Relaxed crystal structures

Sr2ZnSi (R3m), relaxed in r2SCAN:
{"group": "R3m", "cell": {"a": 4.275, "c": 24.693}, "sites": [["Sr", "3a", 0, 0, 0.093], ["Sr", "3a", 0, 0, 0.9152], ["Zn", "3a", 0, 0, 0.3374], ["Si", "3a", 0, 0, 0.6712]]}

KZnBi2 (I4/mmm), relaxed in r2SCAN:
{"group": "I4/mmm", "cell": {"a": 4.41, "c": 27.479}, "sites": [["K", "4e", 0, 0, 0.116], ["Zn", "4d", 0, 0.5, 0.25], ["Bi", "4c", 0, 0.5, 0], ["Bi", "4e", 0, 0, 0.314]]}

Ni2CuZn (P4/mmm), relaxed in r2SCAN:
{"group": "P4/mmm", "cell": {"a": 2.83, "c": 5.592}, "sites": [["Ni", "2g", 0, 0, 0.247], ["Cu", "1c", 0.5, 0.5, 0], ["Zn", "1d", 0.5, 0.5, 0.5]]}
